Relaxed surfaces of Sc4HfN4 (R-3m)

Miller indices refer to the conventional cell with roughly a = 3.2 Å, c = 39.4 Å. A slab's termination, or an adsorbate's site, needn't be the most stable one. Unless it was free, the lattice is the bulk crystal's, which may come from another functional.

A (0001) slab (1 Hf, 4 N and 4 Sc atoms), relaxed in r2SCAN:
9
Lattice="3.2001 0 0 -1.6001 2.7714 0 0 0 25.1837" pbc="T T F"
Sc 0 0 7.466
N 0 1.848 8.669
Sc 1.6 0.924 9.962
N 0 0 11.339
Hf 0 1.848 12.592
N 1.6 0.924 13.845
Sc 0 0 15.222
N 0 1.848 16.514
Sc 1.6 0.924 17.718

A (1 0 -1 10) slab (5 Hf, 20 N and 20 Sc atoms), relaxed in r2SCAN:
45
Lattice="3.2001 0 0 0 16.0493 0 0 0 24.2466" pbc="T T F"
Sc 0 6.677 7.473
N 1.6 1.568 7.62
Sc 0 2.986 7.636
N 1.6 8.063 7.568
N 1.6 11.316 7.61
Sc 0 9.732 7.691
N 1.6 14.399 7.664
Sc 0 15.992 7.709
Hf 0 12.825 7.761
N 0 3.208 9.783
Sc 1.6 8.135 9.788
N 0 12.87 9.85
Sc 1.6 1.59 9.891
Sc 1.6 4.692 9.877
N 0 9.648 9.861
Sc 1.6 11.22 9.925
Hf 1.6 14.449 9.937
N 0 16.005 9.861
Hf 0 0 12.123
N 1.6 1.582 12.11
Sc 0 3.213 12.1
N 1.6 4.826 12.053
Sc 0 9.734 12.07
Sc 0 12.837 12.146
N 1.6 14.467 12.137
Sc 0 6.316 12.177
N 1.6 11.224 12.193
Hf 1.6 1.6 14.309
Sc 1.6 4.83 14.321
N 0 0.045 14.386
N 0 3.18 14.397
N 0 6.401 14.386
Sc 1.6 11.357 14.37
Sc 1.6 14.46 14.356
Sc 1.6 7.914 14.459
N 0 12.841 14.464
Sc 0 0.057 16.538
Hf 0 3.225 16.486
N 1.6 1.65 16.583
N 1.6 4.733 16.636
Sc 0 6.318 16.556
Sc 0 13.064 16.611
N 1.6 14.482 16.626
N 1.6 7.986 16.679
Sc 0 9.372 16.773

A (10-17) slab (5 Hf, 20 N and 20 Sc atoms), relaxed in r2SCAN:
45
Lattice="3.2001 0 0 -1.6001 14.6307 0 0 0 27.0722" pbc="T T F"
Sc 0 7.405 7.496
N 1.6 8.751 7.79
Sc 0 10.335 8.184
N 1.6 11.904 8.355
Hf 0 13.362 8.73
N 0 0.291 8.881
Sc 1.6 1.855 9.157
N 0 3.438 9.329
Sc 1.6 4.859 9.452
Sc 1.6 8.391 9.995
N 0 9.894 10.314
Sc 1.6 11.437 10.616
N 0 13.076 10.801
Hf 1.6 14.622 11.128
N 1.6 1.536 11.297
Sc 0 3.156 11.556
N 1.6 4.764 11.714
Sc 0 6.186 12.062
Sc 0 9.629 12.502
N 1.6 11.087 12.844
Sc 0 12.689 13.058
N 1.6 14.293 13.309
Hf 1.6 1.225 13.536
N 0 2.788 13.763
Sc 1.6 4.391 14.014
N 0 5.993 14.228
Sc 1.6 7.452 14.57
Sc 1.6 10.895 15.01
N 0 12.317 15.358
Sc 1.6 13.924 15.517
N 1.6 0.914 15.775
Hf 0 2.459 15.944
N 1.6 4.005 16.271
Sc 0 5.643 16.456
N 1.6 7.187 16.758
Sc 0 8.689 17.077
Sc 0 12.221 17.62
N 1.6 13.642 17.743
Sc 1.6 0.595 17.915
N 0 2.159 18.192
Hf 1.6 3.718 18.342
N 0 5.176 18.717
Sc 1.6 6.745 18.888
N 0 8.33 19.282
Sc 1.6 9.675 19.576

A (10-14) slab (4 Hf, 16 N and 16 Sc atoms), relaxed in r2SCAN:
36
Lattice="3.2001 0 0 0 13.6343 0 0 0 27.3568" pbc="T T F"
Sc 0 7.512 8.296
N 1.6 8.797 8.593
Sc 0 10.353 9.109
N 1.6 11.859 9.409
Hf 0 13.271 9.914
N 1.6 1.143 10.208
Sc 0 2.634 10.641
Sc 1.6 8.334 10.825
N 1.6 4.142 10.977
Sc 0 5.515 11.245
N 0 9.759 11.214
Sc 1.6 11.235 11.65
N 0 12.79 11.957
Hf 1.6 0.639 12.427
N 0 2.129 12.755
Sc 1.6 3.665 13.165
Sc 0 9.322 13.429
N 0 5.179 13.505
Sc 1.6 6.566 13.928
N 1.6 10.708 13.852
Sc 0 12.223 14.192
N 1.6 0.124 14.602
Hf 0 1.614 14.93
N 1.6 3.097 15.4
Sc 0 4.653 15.707
N 1.6 6.128 16.143
Sc 1.6 10.373 16.112
N 0 11.745 16.38
Sc 0 7.554 16.532
Sc 1.6 13.254 16.716
N 0 1.11 17.148
Hf 1.6 2.617 17.443
N 0 4.029 17.948
Sc 1.6 5.534 18.248
N 0 7.091 18.764
Sc 1.6 8.376 19.06

A (10-11) slab (4 Hf, 16 N and 16 Sc atoms), relaxed in r2SCAN with the first 20 atoms held:
36
Lattice="3.2001 0 0 -1.6001 13.1565 0 0 0 29.9507" pbc="T T F"
Sc 1.6 10.817 11.933
Sc 1.6 2.923 12.489
N 0 12.221 12.76
Sc 0 8.402 13.029
N 0 4.314 13.317
Hf 0 0.389 13.593
N 1.6 9.621 13.869
Sc 1.6 5.533 14.157
N 1.6 1.714 14.426
Sc 0 11.012 14.698
Sc 0 3.118 15.253
N 1.6 12.415 15.525
Sc 1.6 8.596 15.794
N 1.6 4.509 16.081
Hf 1.6 0.584 16.358
N 0 9.815 16.634
Sc 0 5.728 16.922
N 0 1.909 17.19
Sc 1.6 11.206 17.462
Sc 1.6 3.312 18.018
Sc 0 8.398 7.541
N 1.6 9.469 8.287
Sc 0 10.749 9.294
N 1.6 12.117 10.042
Sc 1.6 8.214 10.228
Hf 1.6 0.157 10.94
N 0 9.473 11.075
N 0 1.555 11.669
N 0 12.574 18.281
N 0 4.656 18.876
Hf 0 0.816 19.011
Sc 1.6 5.916 19.723
N 1.6 2.012 19.909
Sc 0 3.381 20.656
N 1.6 4.66 21.664
Sc 0 5.732 22.41

A (11-29) slab (7 Hf, 28 N and 28 Sc atoms), relaxed in r2SCAN:
63
Lattice="5.5428 0 0 -0.9238 13.9743 0 0 0 25.2319" pbc="T T F"
Sc 1.095 0.66 7.585
N 2.961 10.528 7.885
Sc 0.263 6.308 7.965
N 2.722 1.854 8.059
Sc 4.39 2.973 8.09
Hf 4.571 11.662 8.225
N 1.893 7.329 8.456
N 0.898 12.964 8.58
Sc 3.555 8.786 8.754
Sc 3.657 0.194 9.02
N -0.047 10.061 9.222
N 0.001 1.503 9.301
Sc 2.874 5.83 9.412
Hf 1.81 11.202 9.465
N 4.702 6.939 9.684
Sc 1.806 2.608 9.774
N 3.703 12.375 10.013
Sc 0.923 8.223 10.213
Sc -0.015 13.663 10.516
N 2.765 9.443 10.671
N 2.777 0.938 10.924
Sc 0.06 5.303 10.9
Hf 4.613 10.671 11.154
Sc 4.617 2.054 11.284
N 1.893 6.399 11.323
N 0.917 11.853 11.541
Sc 3.71 7.661 11.762
Sc 2.75 13.125 11.985
N 0.011 8.918 12.17
N -0.027 0.409 12.434
Sc 2.789 4.764 12.434
Hf 1.848 10.127 12.616
Sc 1.83 1.516 12.797
N 4.646 5.871 12.798
N 3.684 11.336 13.062
Sc 0.945 7.129 13.247
Sc -0.015 12.593 13.47
N 2.778 8.401 13.691
Sc 0.002 4.226 13.948
N 1.802 13.855 13.909
Hf 4.625 9.583 14.078
Sc 4.559 0.976 14.332
N 1.842 5.341 14.308
N 0.93 10.811 14.561
Sc 3.71 6.591 14.716
Sc 2.772 12.031 15.019
N -0.008 7.879 15.219
Sc 2.813 3.672 15.458
N 4.536 13.315 15.548
Sc 1.745 0.45 15.82
Hf 1.885 9.052 15.766
N 4.618 4.777 15.93
N 3.743 10.192 16.009
Sc 0.962 6.085 16.212
Sc 0.14 11.468 16.478
N 2.798 7.29 16.652
N 1.802 12.925 16.776
Hf 4.667 8.592 17.007
Sc 0.229 3.307 17.142
N 1.897 4.426 17.173
N 0.735 9.726 17.347
Sc 3.433 13.946 17.267
Sc 3.523 5.62 17.647
